Relaxed surfaces of Ba4SrGe2N6 (Cc)

Miller indices refer to the conventional cell with roughly a = 10.6 Å, b = 7.0 Å, c = 14.0 Å, beta = 99.6°. A slab's termination, or an adsorbate's site, needn't be the most stable one. Unless it was free, the lattice is the bulk crystal's, which may come from another functional.

A (110) slab (16 Ba, 8 Ge, 24 N and 4 Sr atoms), relaxed in r2SCAN with the first 21 atoms held:
52
Lattice="6.3397 0 0 -2.0642 13.8866 0 0 0 26.3948" pbc="T T F"
Sr 5.598 2.618 10.922
N 4.102 4.829 10.93
Ge -1.42 12.497 11.052
Ba 1.932 6.631 11.602
N 0.706 0.446 11.673
Sr 4.04 9.483 11.714
N -0.461 11.352 12.178
Ge 5.063 5.422 12.388
Ba 1.782 13.306 12.387
N -0.85 7.311 12.461
Ba 2.412 2.969 12.688
N 0.233 4.358 12.686
N 2.803 8.441 13.707
N 3.843 5.524 13.929
Ba 0.518 9.785 13.984
Ge 4.317 7.381 14.055
Ba -0.996 13.293 14.453
N 3.173 1.399 14.703
Ba 5.233 3.235 14.833
Ba 1.124 6.112 14.927
N 1.983 12.344 15.174
Ba 4.421 10.368 8.132
N 0.057 8.908 8.331
Ba 5.248 0.111 8.7
Ge 1.534 7.895 8.651
Ba 2.502 3.794 8.823
N 1.37 6.135 8.879
N 0.707 2.007 9.031
Ba 4.941 6.591 9.101
N 2.988 8.669 9.445
N -0.555 12.9 9.374
Ge 1.763 0.812 9.978
Ba 1.075 10.814 9.958
N 3.484 1.38 10.337
N 3.277 11.82 10.599
N -1.001 7.875 15.545
Ge 4.194 0.251 15.785
Ba 3.631 10.056 15.755
N 5.892 0.854 16.226
N -0.611 11.257 16.594
Sr 1.736 1.895 16.796
Ge 1.07 11.943 16.907
N 0.016 4.042 17.153
Ba 4.445 6.114 17.437
N 1.236 13.785 17.474
N 1.596 6.642 17.63
Sr 0.504 8.927 17.635
Ge 1.477 4.867 17.848
N 2.153 10.733 17.801
N 2.96 3.835 18.032
Ba 3.976 12.558 18.158
Ba 4.826 2.304 18.475

A (110) slab (16 Ba, 8 Ge, 24 N and 4 Sr atoms), relaxed in r2SCAN with the first 19 atoms held:
52
Lattice="6.3397 0 0 -2.0642 13.8866 0 0 0 28.5011" pbc="T T F"
Ba 2.412 2.969 11.942
N 0.233 4.358 11.941
N 2.803 8.441 12.961
N 3.843 5.524 13.184
Ba 0.518 9.785 13.239
Ge 4.317 7.381 13.31
Ba -0.996 13.293 13.707
N 3.173 1.399 13.957
Ba 5.233 3.235 14.087
Ba 1.124 6.112 14.182
N 1.983 12.344 14.428
N -1.031 7.885 14.794
Ba 3.561 10.083 15.049
Ge 4.18 0.264 15.068
N 5.881 0.874 15.485
N -0.6 11.227 15.703
Sr 1.736 2.044 15.984
N 0.24 4.255 15.991
Ge 1.058 11.923 16.114
Ba 3.436 13.85 7.922
Ba 2.955 3.539 8.156
N 0.866 2.029 8.389
N -0.436 12.897 8.676
Ba 1.04 10.874 8.971
Ge 1.891 0.782 9.304
N 3.637 1.345 9.543
N 3.254 11.776 9.895
Sr 5.684 2.622 10.239
N 3.936 4.677 10.244
Ge -1.377 12.427 10.308
N 0.897 0.342 10.995
Ba 1.872 6.472 10.967
Sr 4.147 9.456 10.951
N -0.361 11.179 11.238
Ge 5 5.402 11.595
N -0.885 7.282 11.688
Ba 1.811 13.282 11.697
Ba 4.368 6.144 16.636
N 1.107 13.755 16.648
Sr 0.158 8.963 16.88
N 2.108 10.764 17.15
N 1.443 6.766 17.33
Ba 4.056 12.764 17.303
Ge 1.201 4.869 17.437
N 2.802 3.916 17.666
Ba 5 2.783 17.925
N 5.054 7.767 18.723
N -0.079 4.949 18.887
Ge 0.276 6.824 19.062
Ba 2.999 9.222 19.248
Ba 3.275 5.537 19.957
N 1.592 7.376 20.189

A (11-1) slab (16 Ba, 8 Ge, 24 N and 4 Sr atoms), relaxed in r2SCAN with the first 22 atoms held:
52
Lattice="6.3397 0 0 0.4133 14.524 0 0 0 27.1001" pbc="T T F"
Ba 2.412 4.79 11.592
Ba 3.561 12.553 11.596
N 0.706 2.071 11.671
N 3.843 7.628 11.709
N 5.739 13.862 11.738
Ge 0.644 0.141 11.836
N 5.309 10.436 12.241
Ba 1.124 8.566 12.389
Ba 3.846 1.416 12.736
N 2.017 14.065 13.326
Ba 5.233 5.891 13.452
Sr 6.517 12.167 13.648
N 3.173 4.156 14.067
Ba 1.069 2.23 14.635
Ba 4.41 9.508 14.686
N 0.24 7.587 14.79
N 1.628 10.475 15.201
Ge 4.18 3.56 15.539
Ba 2.995 13.351 15.608
N 4.047 1.649 15.676
N 5.881 4.286 15.678
Sr 1.736 5.558 15.667
Ba 2.893 3.86 7.901
N 0.801 2.558 8.63
Ba 5.329 0.53 9.163
Ba 2.094 7.753 9.222
N 3.96 5.778 9.309
N 5.539 8.718 9.771
Ba 0.403 11.129 9.937
Ge 1.786 1.76 9.991
N 3.528 2.438 10.038
Sr 5.662 3.855 10.118
N 1.974 14.412 10.166
Ge 5.063 6.932 10.293
N 2.644 10.148 10.539
N 0.269 6.107 10.973
Ge 4.273 9.382 11.11
Ge 1.235 8.697 15.882
N 5.224 11.919 15.955
N 2.839 7.898 16.46
Ge 0.435 11.144 16.68
Ba 5.025 6.89 17.136
Ba 5.959 14.283 17.067
N 3.251 3.834 17.207
N 6.344 9.366 17.225
N 1.32 1.245 17.335
Ge 3.045 1.948 17.384
N 1.548 12.256 17.736
Ba 3.337 10.27 17.834
Ba 5.894 3.108 18.215
N 4.005 1.063 18.712
Sr 2.423 14.224 19.128

A (11-2) slab (24 Ba, 12 Ge, 36 N and 6 Sr atoms), relaxed in r2SCAN with the first 26 atoms held:
78
Lattice="6.3397 0 0 2.8908 17.2384 0 0 0 29.0831" pbc="T T F"
N 3.184 6.619 12.578
Ba 2.582 1.328 12.672
Ba 7.71 10.809 13.034
Ba 6.887 14.631 13.036
N 4.105 15.712 13.213
N 4.868 0.148 13.373
Ge 3.122 4.845 13.356
N 1.464 4.054 13.522
Ba 5.625 2.768 13.809
Ba 6.323 6.342 13.797
N 2.718 12.846 13.754
N 5.651 9.365 14.175
Ge 2.932 16.838 14.344
Ge 3.679 14.267 14.432
N 4.081 4.757 14.959
N 1.034 0.972 15.101
Sr 4.214 11.207 15.238
Ba 3.546 7.724 15.333
N 5.188 13.682 15.369
N 8.798 15.38 15.502
N 2.019 10.006 15.658
Ge 6.657 9.275 15.76
Ba 6.079 16.487 15.844
Sr 2.242 3.063 15.876
Ba 7.367 12.656 16.306
N 6.525 7.509 16.505
Ba 2.724 14.63 7.972
Ba 5.471 6.951 8.39
Ba 4.52 11.181 8.39
N 5.754 0.031 8.642
N 6.278 3.213 8.63
N 7.877 12.29 8.67
N 5.019 13.924 8.909
Ge 0.391 1.517 8.962
Ba 3.805 3.235 9.049
Ba 6.051 16.499 8.965
N 6.385 9.332 9.094
N 3.327 5.959 9.477
Ge 7.454 10.743 9.696
Ge 6.62 13.338 9.721
N 1.752 1.236 10.199
N 7.616 14.753 10.417
Sr 1.799 7.752 10.458
N 2.665 10.185 10.599
Ba 1.078 4.302 10.741
N 6.183 11.826 10.845
N 5.92 6.575 10.973
Ge 4.215 5.833 11.112
Ba 3.518 12.923 11.164
Sr 9.082 16.637 11.168
Ba 4.89 9.191 11.582
N 4.094 4.054 11.837
N 5.653 10.084 17.26
Ba 5.037 4.82 17.37
Ba 0.178 0.952 17.692
Ba 3.798 14.424 17.713
N 3.807 2.045 17.945
Ge 5.551 8.305 17.997
N 1.017 3.619 18.136
N 3.883 7.493 18.135
Ba 2.359 9.759 18.44
N 5.308 16.359 18.447
Ba 1.665 6.237 18.537
N 8.085 12.873 18.969
Ge 3.391 0.547 19.121
Ge 2.551 3.128 19.106
N 6.405 8.126 19.644
N 3.627 4.518 19.785
Sr 6.716 14.752 19.913
N 7.863 17.186 19.958
N 2.15 1.602 20.166
Ba 5.962 10.875 20.171
Ge 3.12 12.551 20.186
N 4.348 13.881 20.385
Ba 5.422 2.665 20.495
Sr 4.431 6.906 20.453
N 3.469 10.843 20.549
Ba 3.808 16.509 20.928

A (111) slab (16 Ba, 8 Ge, 24 N and 4 Sr atoms), relaxed in r2SCAN with the first 18 atoms held:
52
Lattice="6.3397 0 0 1.798 15.5832 0 0 0 26.3918" pbc="T T F"
N 3.404 0.259 11.346
N 3.402 11.493 11.489
Ge 1.839 7.109 11.752
N 6.666 8.222 11.823
Ba 4.986 5.606 12.088
N 2.504 14.447 12.131
Sr 5.598 1.16 12.244
Ba 5.644 13.229 12.411
Ba 4.38 9.366 12.581
N 4.102 3.209 13.075
N 2.832 7.024 13.317
Ba 2.412 0.828 14.013
Ba 2.867 12.447 14.324
Ba 1.932 4.63 14.371
Ba 1.084 8.968 14.373
N 6.573 2.117 14.53
Ge 5.063 3.215 14.65
N 5.845 11.297 14.639
N 1.226 5.78 8.194
Ba 6.278 3.733 8.612
Ba 5.602 7.251 9.029
Ba 4.778 11.904 9.14
Ba 7.086 15.08 9.182
N 4.192 5.048 9.363
Ge 2.533 5.941 9.443
N 3.385 13.916 9.553
N 0.646 1.259 10.115
N 2.947 7.709 10.249
N 7.041 12.441 10.24
Sr 1.61 9.904 10.441
Ge 3.536 15.441 10.707
Ba 2.794 3.012 10.815
Ge 2.397 12.958 10.918
N 1.511 5.369 11.088
N 5.305 5.031 15.242
N 3.177 9.869 15.544
N 5.087 14.313 15.472
Sr 3.997 7.221 15.645
Ge 6.082 12.78 15.903
N 3.851 2.702 16.075
Ge 4.887 10.274 16.091
Ba 5.276 0.484 16.396
N 7.825 13.168 16.495
N 5.925 8.8 16.584
Ge 4.459 4.389 16.914
N 2.835 5.357 17.141
N 5.114 11.774 17.253
Sr 3.68 13.678 17.48
Ba 1.386 10.611 17.58
Ba 1.699 3.063 17.755
Ba 6.89 6.489 17.82
N 5.82 4.218 18.107
